Relaxed surfaces of MgSc4B6 (Cmmm)

Miller indices refer to the conventional cell with roughly a = 3.2 Å, b = 23.9 Å, c = 3.6 Å. A slab's termination, or an adsorbate's site, needn't be the most stable one. Unless it was free, the lattice is the bulk crystal's, which may come from another functional.

A (010) slab (6 B, 1 Mg and 4 Sc atoms), relaxed in r2SCAN with the first 5 atoms held:
11
Lattice="3.1609 0 0 0 3.5233 0 0 0 25.0195" pbc="T T F"
B 0 0 11.046
B 1.58 0 11.941
Sc 0 1.762 12.866
B 1.58 0 13.758
B 0 0 14.63
Sc 0 1.762 7.495
B 1.58 0 8.347
B 0 0 9.225
Sc 1.58 1.762 10.125
Sc 1.58 1.762 15.544
Mg 0 0 17.673
